Relaxed point defects in Bi12SnO20 (I23)

Each is one defect in a periodic cell, named by the atoms that it adds and removes. Nearby atoms may have rearranged, and its site needn't be the most stable one. Unless it was free, the lattice is the bulk crystal's, which may come from another functional.

Fe in place of one Sn atom (Bi24FeO40Sn, charge -2, atomic moments summing to 3.9 μB), loosely relaxed in r2SCAN:
66
Lattice="0 0 -10.2597 0 10.2597 0 10.2597 0 0" pbc="T T T"
Fe 0.004 0.015 -10.252
Bi 1.768 3.199 -10.161
O 6.5 2.576 -10.134
Bi 8.484 7.043 -10.13
O 3.766 7.677 -10.123
O 9.206 1.206 -9.113
O 1.105 9.135 -9.083
O 2.512 5.019 -8.922
O 7.733 5.255 -8.909
Bi 3.165 0.078 -8.492
Bi 6.999 10.141 -8.462
Bi 5.251 3.281 -8.42
Bi 5.004 6.942 -8.412
O 1.956 1.943 -8.314
O 8.299 8.308 -8.299
O 5.005 1.32 -7.773
O 10.134 3.775 -7.679
O 0.122 6.5 -7.682
O 5.275 8.9 -7.748
Bi 0.09 1.77 -7.069
O 7.036 3.214 -7.045
Bi 8.418 5 -6.957
Bi 1.826 5.265 -6.972
O 3.228 7.046 -7.047
Bi 10.145 8.491 -7.022
O 7.68 0.14 -6.496
O 2.559 10.121 -6.497
O 3.999 3.985 -6.275
O 6.256 6.272 -6.272
Bi 6.965 1.856 -5.254
O 1.349 2.533 -5.25
Bi 3.291 8.41 -5.257
O 8.896 7.712 -5.248
Sn 5.126 5.127 -5.134
Bi 3.292 1.847 -5.012
O 8.909 2.54 -5.004
O 1.347 7.722 -5.017
Bi 6.957 8.413 -4.994
O 6.266 3.993 -3.994
O 4.008 6.273 -3.986
O 2.577 0.137 -3.762
O 7.699 10.123 -3.761
Bi 1.836 5 -3.312
Bi 8.429 5.267 -3.304
Bi 10.164 1.775 -3.222
O 3.228 3.213 -3.221
O 7.054 7.063 -3.204
Bi 0.104 8.492 -3.194
O 0.127 3.775 -2.587
O 10.15 6.486 -2.577
O 5.279 1.342 -2.501
O 5.001 8.913 -2.507
O 8.309 1.951 -1.953
O 1.967 8.31 -1.959
Bi 7.05 0.116 -1.783
Bi 5.005 3.304 -1.847
Bi 5.277 6.955 -1.843
Bi 3.234 10.146 -1.788
O 7.721 5.016 -1.36
O 2.526 5.262 -1.361
O 1.107 1.186 -1.146
O 9.205 9.097 -1.144
O 3.756 2.577 -0.145
Bi 8.477 3.237 -0.118
Bi 1.793 7.009 -0.124
O 6.506 7.697 -0.133

Fe in place of one Sn atom (Bi24FeO40Sn, charge +2, atomic moments summing to 1.8 μB), loosely relaxed in r2SCAN:
66
Lattice="0 0 -10.2597 0 10.2597 0 10.2597 0 0" pbc="T T T"
O 6.488 2.583 -10.183
O 3.77 7.683 -10.177
Bi 1.839 3.332 -10.017
Bi 8.417 6.926 -10.019
O 9.297 0.961 -9.31
O 0.956 9.303 -9.3
O 2.532 5.065 -8.915
O 7.731 5.191 -8.917
Bi 3.333 0.244 -8.423
Bi 5.309 3.321 -8.421
Bi 4.951 6.944 -8.42
Bi 6.929 10.018 -8.417
O 2.071 2.071 -8.191
O 8.191 8.191 -8.192
O 5.065 1.347 -7.73
O 10.18 3.766 -7.686
O 0.082 6.49 -7.681
O 5.193 8.918 -7.727
O 7.112 3.15 -7.113
O 3.149 7.111 -7.111
Bi 0.244 1.838 -6.93
Bi 8.428 4.947 -6.945
Bi 1.84 5.31 -6.941
Bi 10.02 8.419 -6.927
O 7.684 0.085 -6.493
O 2.577 10.179 -6.496
O 3.995 3.994 -6.267
O 6.272 6.278 -6.271
Bi 6.945 1.841 -5.312
Bi 3.316 8.427 -5.314
O 1.346 2.528 -5.196
O 8.917 7.729 -5.19
O 8.921 2.531 -5.071
Sn 5.136 5.136 -5.127
O 1.342 7.731 -5.071
Bi 3.322 1.84 -4.952
Bi 6.94 8.422 -4.95
O 6.279 3.991 -3.991
O 3.99 6.272 -3.984
O 2.581 0.081 -3.771
O 7.683 10.178 -3.769
Bi 10.019 1.845 -3.333
Bi 1.841 4.949 -3.317
Bi 8.422 5.312 -3.322
Bi 0.241 8.417 -3.334
O 3.15 3.148 -3.151
O 7.108 7.108 -3.152
O 0.086 3.769 -2.575
O 10.177 6.493 -2.575
O 5.192 1.343 -2.532
O 5.07 8.916 -2.534
O 8.191 2.071 -2.072
O 2.071 8.19 -2.071
Bi 6.926 0.242 -1.845
Bi 4.949 3.315 -1.834
Bi 5.31 6.941 -1.839
Bi 3.335 10.019 -1.843
O 7.728 5.07 -1.347
O 2.535 5.193 -1.342
O 0.96 0.958 -0.961
O 9.306 9.3 -0.96
Bi 8.418 3.333 -0.243
Bi 1.844 6.929 -0.242
O 3.768 2.579 -0.081
O 6.491 7.682 -0.082
Fe 0.001 0.001 -0.002

Fe in place of one Sn atom (Bi24FeO40Sn, charge -4), loosely relaxed in r2SCAN:
66
Lattice="0 0 -10.2597 0 10.2597 0 10.2597 0 0" pbc="T T T"
O 6.456 2.644 -10.162
Bi 1.816 3.321 -10.177
O 3.767 7.881 -10.168
Bi 8.527 7.129 -10.104
O 0.986 9.019 -9.125
O 7.695 5.12 -8.871
O 8.737 1.506 -8.76
O 2.595 4.838 -8.793
Bi 3.173 0.106 -8.495
Bi 4.946 7.02 -8.455
Bi 7.035 10.212 -8.457
O 1.866 1.907 -8.356
Bi 5.158 3.339 -8.434
O 8.238 8.316 -8.262
O 4.944 1.364 -7.815
O 0.062 6.459 -7.683
O 5.174 8.939 -7.728
O 10.132 3.779 -7.6
Bi 0.027 1.744 -7.126
O 3.184 7.01 -7.088
Bi 10.113 8.432 -6.974
Bi 8.368 5.05 -6.923
Bi 1.789 5.219 -6.92
O 6.757 3.398 -6.777
O 2.551 10.078 -6.52
O 7.551 0.133 -6.438
O 6.226 6.29 -6.366
O 3.925 3.92 -6.272
O 8.792 7.637 -5.384
Sn 5.222 5.003 -5.257
O 1.32 2.521 -5.243
Bi 3.23 8.332 -5.248
Bi 6.889 1.874 -5.125
O 1.272 7.664 -5.145
Bi 3.236 1.8 -4.995
O 8.865 2.522 -4.993
Bi 6.929 8.448 -4.978
O 4.114 6.16 -4.096
O 6.338 4.002 -3.975
O 2.428 0.088 -3.796
O 7.775 10.108 -3.735
Bi 10.139 1.839 -3.289
O 3.281 3.201 -3.261
Bi 1.992 5.087 -3.231
Bi 8.517 5.306 -3.243
O 7.131 7.056 -3.212
Bi 0.293 8.514 -3.011
O 5.457 1.463 -2.614
O 0.208 3.787 -2.614
O 5.216 8.958 -2.614
O 2.413 7.836 -2.492
O 10.193 6.501 -2.395
O 8.365 1.954 -1.923
Bi 5.33 7.015 -1.911
Bi 7.01 0.162 -1.801
Bi 5.031 3.353 -1.836
Bi 3.101 10.008 -1.795
O 7.71 5.021 -1.365
O 2.664 5.099 -1.28
O 1.252 1.16 -1.133
O 9.184 8.99 -0.93
Fe 0.643 9.805 -0.604
Bi 1.748 7.303 -0.229
O 6.531 7.706 -0.167
O 3.77 2.563 -0.133
Bi 8.467 3.249 -0.026

Fe in place of one Sn atom (Bi24FeO40Sn, charge -3, atomic moments summing to 3.3 μB), loosely relaxed in r2SCAN:
66
Lattice="0 0 -10.2597 0 10.2597 0 10.2597 0 0" pbc="T T T"
Fe 0 0.009 -10.253
Bi 1.762 3.21 -10.178
Bi 8.488 7.031 -10.165
O 6.495 2.569 -10.125
O 3.772 7.694 -10.127
O 9.145 1.178 -9.105
O 1.153 9.133 -9.111
O 2.528 5.012 -8.914
O 7.732 5.271 -8.904
Bi 3.192 0.089 -8.504
Bi 7.023 10.16 -8.494
Bi 5.253 3.288 -8.421
Bi 5.005 6.957 -8.422
O 1.928 1.932 -8.339
O 8.335 8.332 -8.342
O 5 1.343 -7.729
O 10.124 3.767 -7.689
O 0.135 6.501 -7.692
O 5.285 8.9 -7.727
Bi 0.089 1.772 -7.057
O 7.038 3.222 -7.036
Bi 1.831 5.256 -6.961
O 3.225 7.042 -7.036
Bi 10.146 8.486 -7.027
Bi 8.422 5.007 -6.945
O 7.693 0.133 -6.496
O 2.557 10.116 -6.501
O 3.993 3.99 -6.265
O 6.262 6.272 -6.264
Bi 6.96 1.834 -5.255
O 1.349 2.535 -5.26
O 8.894 7.707 -5.276
Bi 3.296 8.424 -5.255
Sn 5.129 5.128 -5.131
Bi 3.299 1.837 -5.016
O 8.907 2.532 -4.984
O 1.346 7.728 -4.995
Bi 6.949 8.425 -5.006
O 6.276 3.999 -3.996
O 3.998 6.267 -3.989
O 2.574 0.145 -3.76
O 7.706 10.124 -3.765
Bi 1.838 5.005 -3.32
Bi 8.428 5.261 -3.319
Bi 10.164 1.774 -3.222
O 3.233 3.225 -3.232
O 7.051 7.053 -3.215
Bi 0.093 8.489 -3.209
O 0.138 3.769 -2.572
O 10.13 6.494 -2.555
O 5.273 1.345 -2.524
O 4.99 8.897 -2.538
O 8.333 1.922 -1.921
O 1.928 8.335 -1.935
Bi 7.048 0.088 -1.765
Bi 5.009 3.293 -1.833
Bi 5.266 6.952 -1.834
Bi 3.239 10.15 -1.77
O 7.717 4.989 -1.368
O 2.533 5.279 -1.367
O 1.136 1.183 -1.122
O 9.144 9.107 -1.137
O 3.764 2.559 -0.139
Bi 8.487 3.235 -0.106
Bi 1.779 7.02 -0.109
O 6.495 7.71 -0.134

Fe in place of one Sn atom (Bi48FeO80Sn3, atomic moments summing to 3.8 μB), relaxed in r2SCAN:
132
Lattice="-10.2597 -10.2597 0 -10.2597 0 -10.2597 0 -10.2597 -10.2597" pbc="T T T"
O -18.499 -18.497 -18.509
O -12.281 -12.283 -18.508
Bi -10.445 -12.05 -17.251
Bi -10.075 -8.473 -17.254
O -7.673 -10.354 -16.75
O -12.846 -10.166 -16.75
O -16.528 -16.526 -16.532
O -14.25 -14.254 -16.531
O -11.613 -12.789 -15.503
O -8.906 -7.734 -15.505
Sn -15.389 -15.39 -15.391
O -8.909 -12.777 -15.302
O -11.61 -7.744 -15.303
Bi -13.576 -12.108 -15.241
Bi -6.943 -8.414 -15.243
O -14.249 -16.525 -14.251
O -16.527 -14.255 -14.251
O -12.851 -10.377 -14.029
O -7.667 -10.145 -14.029
Bi -12.097 -15.258 -13.576
Bi -10.41 -8.444 -13.551
Bi -8.421 -5.263 -13.577
O -13.443 -13.474 -13.453
Bi -10.108 -12.076 -13.55
O -7.076 -7.047 -13.454
O -10.366 -14.039 -12.863
O -10.152 -6.481 -12.864
O -10.14 -16.78 -12.815
O -15.478 -11.618 -12.801
O -5.24 -11.617 -12.8
O -15.279 -8.906 -12.799
O -5.04 -8.904 -12.8
O -10.378 -3.739 -12.814
O -12.28 -18.496 -12.272
O -18.497 -12.284 -12.272
O -8.315 -12.205 -12.211
O -12.203 -8.316 -12.211
Bi -15.238 -13.573 -12.108
Bi -17.264 -10.437 -12.059
Bi -6.964 -10.408 -12.075
Bi -13.552 -10.113 -12.074
Bi -3.25 -10.084 -12.058
Bi -5.28 -6.949 -12.108
O -12.77 -15.513 -11.607
O -7.735 -15.296 -11.612
O -12.783 -5.224 -11.611
O -7.749 -5.006 -11.608
O -11.396 -11.404 -11.397
O -9.123 -9.116 -11.397
Bi -12.085 -17.241 -10.432
Bi -8.456 -13.54 -10.424
O -14.025 -12.862 -10.369
O -3.774 -12.832 -10.372
O -16.745 -7.689 -10.373
O -6.494 -7.659 -10.37
Bi -12.063 -6.981 -10.424
Bi -8.434 -3.281 -10.436
Sn -10.259 -10.26 -10.26
O -6.496 -12.862 -10.152
O -14.023 -7.659 -10.152
Bi -8.434 -17.244 -10.088
Bi -12.065 -13.54 -10.096
O -16.747 -12.833 -10.148
O -3.773 -7.687 -10.149
Bi -8.455 -6.983 -10.096
Bi -12.086 -3.279 -10.085
O -9.123 -11.404 -9.125
O -1.101 -9.372 -9.145
O -11.395 -9.117 -9.125
O -9.163 -0.879 -9.139
O -7.748 -15.514 -8.914
O -12.784 -15.298 -8.908
O -7.736 -5.224 -8.91
O -12.771 -5.008 -8.913
Bi -3.254 -10.436 -8.46
Bi -17.268 -10.084 -8.462
Bi -5.282 -13.573 -8.413
Bi -13.555 -10.407 -8.444
Bi -6.965 -10.115 -8.445
Bi -4.985 -6.95 -8.415
Bi -15.238 -6.947 -8.413
Bi -5.276 -3.31 -8.416
O -12.204 -12.204 -8.309
O -8.316 -8.317 -8.31
O -10.38 -16.781 -7.705
O -10.151 -14.04 -7.655
O -15.281 -11.616 -7.72
O -5.044 -11.619 -7.718
O -15.476 -8.902 -7.718
O -5.239 -8.904 -7.72
O -10.369 -6.482 -7.656
O -10.14 -3.74 -7.705
O -7.076 -13.474 -7.067
O -3.189 -7.089 -7.082
O -13.443 -7.048 -7.066
O -7.071 -3.172 -7.082
Bi -10.409 -12.078 -6.969
Bi -10.11 -8.444 -6.969
Bi -8.42 -15.259 -6.944
Bi -12.099 -5.264 -6.943
Bi -1.842 -5.309 -6.948
Bi -8.418 -4.952 -6.949
O -7.667 -10.377 -6.49
O -12.852 -10.143 -6.49
O -6.273 -6.264 -6.272
O -3.986 -3.996 -6.273
Bi -6.941 -12.107 -5.278
Bi -13.578 -8.413 -5.277
Bi -3.312 -8.426 -5.287
Bi -6.948 -1.835 -5.287
O -11.608 -12.778 -5.218
O -8.911 -7.743 -5.218
Sn -5.129 -5.13 -5.131
O -8.905 -12.788 -5.016
Bi -6.95 -8.426 -4.974
O -11.614 -7.733 -5.015
Bi -3.309 -1.835 -4.973
O -3.986 -6.264 -3.991
O -6.271 -3.996 -3.99
O -12.844 -10.355 -3.769
O -7.674 -10.167 -3.77
Bi -10.073 -12.048 -3.266
Bi -10.445 -8.472 -3.266
Bi -8.418 -5.307 -3.312
Bi -1.84 -4.953 -3.311
O -7.07 -7.088 -3.179
O -3.188 -3.173 -3.178
Bi -5.274 -6.952 -1.845
Bi -4.985 -3.311 -1.846
O -9.159 -9.367 -1.112
O -1.097 -0.887 -1.118
Fe 0 0.002 0.001

Fe in place of one Sn atom (Bi48FeO80Sn3, charge -1, atomic moments summing to 4.7 μB), relaxed in r2SCAN:
132
Lattice="-10.2597 -10.2597 0 -10.2597 0 -10.2597 0 -10.2597 -10.2597" pbc="T T T"
O -18.55 -18.55 -18.551
O -12.232 -12.232 -18.547
Bi -10.39 -12.05 -17.291
Bi -10.135 -8.473 -17.303
O -7.692 -10.385 -16.757
O -12.833 -10.136 -16.758
O -16.53 -16.528 -16.53
O -14.252 -14.25 -16.529
O -11.6 -12.776 -15.512
O -8.924 -7.744 -15.517
Sn -15.391 -15.39 -15.391
O -8.892 -12.792 -15.288
Bi -13.56 -12.108 -15.255
Bi -6.965 -8.412 -15.259
O -11.632 -7.727 -15.289
O -14.253 -16.527 -14.253
O -16.529 -14.252 -14.253
O -12.86 -10.369 -14.032
O -7.66 -10.152 -14.032
Bi -12.109 -15.255 -13.558
Bi -10.108 -12.073 -13.557
Bi -10.416 -8.445 -13.561
Bi -8.415 -5.263 -13.559
O -13.457 -13.455 -13.456
O -7.066 -7.063 -13.457
O -10.369 -14.03 -12.858
O -10.153 -6.488 -12.861
O -10.138 -16.757 -12.831
O -15.515 -11.598 -12.778
O -5.234 -11.626 -12.792
O -15.286 -8.889 -12.797
O -5.003 -8.92 -12.776
O -10.382 -3.762 -12.827
O -12.233 -18.545 -12.235
O -18.547 -12.233 -12.232
O -8.316 -12.204 -12.204
O -12.206 -8.314 -12.207
Bi -15.259 -13.557 -12.109
Bi -6.965 -10.413 -12.074
Bi -13.56 -10.105 -12.075
Bi -5.266 -6.959 -12.109
Bi -17.302 -10.387 -12.048
Bi -3.227 -10.125 -12.049
O -12.779 -15.513 -11.601
O -7.727 -15.285 -11.63
O -12.797 -5.234 -11.632
O -7.746 -5.003 -11.601
O -11.401 -11.4 -11.401
O -9.121 -9.12 -11.4
Bi -12.049 -17.296 -10.391
Bi -8.448 -13.557 -10.414
O -14.034 -12.86 -10.367
O -3.765 -12.829 -10.38
O -16.756 -7.688 -10.385
O -6.489 -7.659 -10.37
Bi -12.076 -6.96 -10.415
Bi -8.472 -3.225 -10.391
Sn -10.262 -10.26 -10.261
O -6.49 -12.862 -10.151
O -14.034 -7.658 -10.155
Bi -8.471 -17.296 -10.131
Bi -12.077 -13.558 -10.106
O -16.758 -12.835 -10.136
O -3.764 -7.688 -10.142
Bi -8.448 -6.964 -10.107
Bi -12.049 -3.221 -10.13
O -1.092 -9.156 -9.168
O -9.156 -1.085 -9.157
O -9.121 -11.398 -9.122
O -11.4 -9.12 -9.122
O -7.745 -15.518 -8.921
O -12.797 -15.286 -8.89
O -7.727 -5.236 -8.892
O -12.779 -5.006 -8.92
Bi -3.226 -10.392 -8.471
Bi -17.304 -10.136 -8.473
Bi -5.266 -13.56 -8.411
Bi -13.563 -10.414 -8.444
Bi -6.964 -10.108 -8.446
Bi -15.259 -6.963 -8.412
Bi -4.976 -6.939 -8.421
Bi -5.284 -3.326 -8.419
O -12.206 -12.205 -8.314
O -8.317 -8.317 -8.317
O -10.385 -16.757 -7.692
O -10.152 -14.033 -7.658
O -15.287 -11.633 -7.722
O -5.005 -11.601 -7.742
O -15.514 -8.92 -7.74
O -5.234 -8.892 -7.727
O -10.37 -6.489 -7.662
O -10.137 -3.763 -7.688
O -7.065 -13.457 -7.064
O -13.457 -7.065 -7.065
O -3.194 -7.069 -7.069
O -7.068 -3.194 -7.068
Bi -8.413 -15.257 -6.962
Bi -10.414 -12.076 -6.96
Bi -10.109 -8.446 -6.965
Bi -12.111 -5.266 -6.962
Bi -1.842 -5.287 -6.937
Bi -8.419 -4.976 -6.939
O -7.661 -10.369 -6.489
O -12.862 -10.15 -6.488
O -6.269 -6.268 -6.271
O -3.991 -3.991 -6.267
Bi -6.963 -12.107 -5.262
Bi -13.563 -8.411 -5.266
Bi -3.327 -8.419 -5.286
Bi -6.938 -1.84 -5.286
O -11.629 -12.793 -5.232
O -8.894 -7.725 -5.235
Sn -5.131 -5.13 -5.131
O -8.922 -12.774 -5.005
Bi -6.94 -8.419 -4.976
O -11.603 -7.743 -5.008
Bi -3.324 -1.841 -4.975
O -3.992 -6.267 -3.994
O -6.267 -3.992 -3.992
O -12.831 -10.383 -3.761
O -7.692 -10.136 -3.763
Bi -8.421 -5.284 -3.322
Bi -1.841 -4.973 -3.324
Bi -10.132 -12.046 -3.218
Bi -10.392 -8.47 -3.228
O -7.069 -7.066 -3.194
O -3.193 -3.191 -3.191
Bi -5.285 -6.936 -1.842
Bi -4.975 -3.321 -1.84
O -9.157 -9.169 -1.104
O -1.091 -1.108 -1.092
Fe -10.258 -10.26 -0.002

Fe in place of one Sn atom (Bi48FeO80Sn3, charge +1, atomic moments summing to 2.8 μB), relaxed in r2SCAN:
132
Lattice="-10.2597 -10.2597 0 -10.2597 0 -10.2597 0 -10.2597 -10.2597" pbc="T T T"
O -18.483 -18.478 -18.476
O -12.3 -12.3 -18.476
Bi -10.469 -12.096 -17.216
Bi -10.053 -8.423 -17.218
O -7.695 -10.364 -16.762
O -12.828 -10.155 -16.762
O -16.529 -16.529 -16.528
O -14.251 -14.249 -16.528
O -11.623 -12.793 -15.486
O -8.9 -7.726 -15.486
Sn -15.39 -15.389 -15.392
O -8.921 -12.782 -15.295
O -11.602 -7.736 -15.295
Bi -13.589 -12.1 -15.242
Bi -6.933 -8.42 -15.243
O -14.251 -16.528 -14.255
O -16.529 -14.251 -14.255
O -12.86 -10.372 -14.029
O -7.662 -10.148 -14.029
Bi -12.107 -15.228 -13.592
Bi -8.415 -5.292 -13.592
O -13.461 -13.442 -13.457
Bi -10.107 -12.062 -13.538
Bi -10.415 -8.457 -13.539
O -7.061 -7.078 -13.457
O -10.378 -14.02 -12.851
O -10.145 -6.499 -12.852
O -10.173 -16.74 -12.844
O -15.502 -11.622 -12.794
O -5.215 -11.598 -12.774
O -15.307 -8.922 -12.773
O -5.02 -8.898 -12.793
O -10.349 -3.779 -12.843
O -12.299 -18.478 -12.304
O -18.482 -12.302 -12.305
O -8.314 -12.205 -12.204
O -12.208 -8.314 -12.204
Bi -15.245 -13.591 -12.104
Bi -17.216 -10.476 -12.086
Bi -6.981 -10.415 -12.068
Bi -13.54 -10.105 -12.067
Bi -3.305 -10.045 -12.086
Bi -5.278 -6.929 -12.103
O -12.81 -15.476 -11.632
O -7.74 -15.291 -11.6
O -12.783 -5.227 -11.6
O -7.712 -5.043 -11.633
O -11.401 -11.394 -11.401
O -9.12 -9.124 -11.401
Bi -12.07 -17.211 -10.478
Bi -8.452 -3.308 -10.48
Bi -8.448 -13.54 -10.406
O -14.037 -12.852 -10.377
O -3.754 -12.837 -10.355
O -16.768 -7.682 -10.354
O -6.485 -7.668 -10.376
Bi -12.074 -6.978 -10.405
Sn -10.26 -10.259 -10.261
O -16.77 -12.837 -10.167
O -3.753 -7.681 -10.167
Bi -12.076 -13.54 -10.115
O -6.487 -12.852 -10.145
O -14.035 -7.666 -10.145
Bi -8.447 -6.98 -10.115
Bi -8.452 -17.212 -10.041
Bi -12.071 -3.307 -10.041
O -0.94 -9.164 -9.319
O -9.322 -1.095 -9.324
O -9.12 -11.394 -9.122
O -11.4 -9.125 -9.122
O -7.71 -15.476 -8.889
O -12.783 -15.292 -8.921
O -7.739 -5.228 -8.921
O -12.812 -5.044 -8.889
Bi -13.542 -10.413 -8.452
Bi -6.981 -10.106 -8.452
Bi -5.279 -13.591 -8.418
Bi -3.308 -10.475 -8.433
Bi -17.215 -10.043 -8.434
Bi -4.959 -6.954 -8.423
Bi -15.244 -6.927 -8.417
Bi -5.304 -3.304 -8.424
O -12.209 -12.204 -8.317
O -8.315 -8.315 -8.317
O -10.351 -16.74 -7.676
O -10.142 -14.021 -7.668
O -15.309 -11.597 -7.747
O -5.024 -11.622 -7.726
O -15.499 -8.896 -7.726
O -5.214 -8.921 -7.746
O -10.38 -6.498 -7.669
O -10.172 -3.779 -7.676
O -7.06 -13.441 -7.064
O -13.462 -7.078 -7.064
O -3.167 -7.082 -7.088
O -7.096 -3.178 -7.088
Bi -10.414 -12.064 -6.982
Bi -10.109 -8.456 -6.983
Bi -1.842 -5.281 -6.958
Bi -8.42 -4.979 -6.958
Bi -8.413 -15.227 -6.929
Bi -12.109 -5.292 -6.928
O -7.662 -10.372 -6.491
O -12.861 -10.147 -6.491
O -6.269 -6.273 -6.272
O -3.992 -3.986 -6.272
Bi -6.931 -12.099 -5.278
Bi -13.592 -8.419 -5.278
Bi -3.306 -8.415 -5.297
Bi -6.957 -1.844 -5.297
O -11.599 -12.783 -5.226
O -8.923 -7.736 -5.227
Sn -5.131 -5.129 -5.131
O -8.898 -12.792 -5.034
Bi -6.96 -8.415 -4.965
O -11.625 -7.726 -5.034
Bi -3.303 -1.845 -4.965
O -3.992 -6.273 -3.992
O -6.268 -3.986 -3.992
O -12.825 -10.365 -3.758
O -7.696 -10.155 -3.758
Bi -10.052 -12.096 -3.303
Bi -10.47 -8.423 -3.304
Bi -8.421 -5.28 -3.303
Bi -1.841 -4.98 -3.303
O -7.095 -7.081 -3.173
O -3.168 -3.179 -3.174
Bi -5.303 -6.956 -1.838
Bi -4.96 -3.305 -1.839
O -9.321 -9.162 -0.936
O -0.941 -1.098 -0.941
Fe -0.003 0 -0.001
